Relaxed point defects in LiTe2In2Sb2Ga (P-4m2)

Each is one defect in a periodic cell, named by the atoms that it adds and removes. Nearby atoms may have rearranged, and its site needn't be the most stable one. Unless it was free, the lattice is the bulk crystal's, which may come from another functional.

One Li vacancy (Ga8In16Li7Sb16Te16), relaxed in r2SCAN+rVV10:
63
Lattice="8.9317 8.9317 0 0 17.8633 0 17.8633 17.8633 12.8337" pbc="T T T"
Li 4.466 4.466 0
Li 0 8.932 0
Li 8.932 13.302 0.044
Li 4.466 13.398 0
Li 8.932 22.425 0.044
Te 8.932 10.966 1.482
Te 8.932 24.761 1.482
Te 4.48 6.708 1.553
Te 4.48 11.156 1.553
Te 4.452 15.639 1.553
Te 8.932 15.602 1.551
Te 4.452 20.087 1.553
Te 8.932 20.125 1.551
In 6.756 11.159 3.216
In 11.107 11.159 3.216
In 6.688 15.627 3.246
In 11.175 15.627 3.246
In 6.688 20.099 3.246
In 11.175 20.099 3.246
In 6.756 24.568 3.216
In 11.107 24.568 3.216
Sb 11.162 13.389 4.936
Sb 11.166 17.863 4.944
Sb 15.63 17.863 4.938
Sb 11.162 22.338 4.936
Sb 15.633 22.32 4.936
Sb 11.165 26.795 4.938
Sb 15.629 26.795 4.944
Sb 15.633 31.27 4.936
Ga 8.932 8.932 6.417
Ga 8.932 13.392 6.414
Ga 13.398 13.398 6.417
Ga 8.932 17.863 6.417
Ga 13.403 17.863 6.42
Ga 8.932 22.335 6.414
Ga 13.398 22.329 6.417
Ga 13.392 26.795 6.42
Sb 13.406 15.633 7.898
Sb 13.406 20.094 7.898
Sb 17.863 20.097 7.895
Sb 13.389 24.564 7.898
Sb 17.863 24.561 7.89
Sb 13.389 29.026 7.898
Sb 17.863 29.029 7.89
Sb 17.863 33.493 7.895
In 15.636 15.688 9.618
In 15.636 20.039 9.618
In 15.627 24.552 9.588
In 20.099 24.552 9.588
In 15.627 29.038 9.588
In 20.099 29.038 9.588
In 20.091 33.551 9.618
In 20.091 37.902 9.618
Te 20.087 22.315 11.28
Te 20.125 26.795 11.283
Te 24.571 31.247 11.28
Te 20.087 31.275 11.28
Te 24.534 35.727 11.283
Te 24.571 40.206 11.28
Te 15.829 17.863 11.352
Te 19.898 35.727 11.352
Li 22.425 26.795 12.79
Li 22.233 35.727 12.79
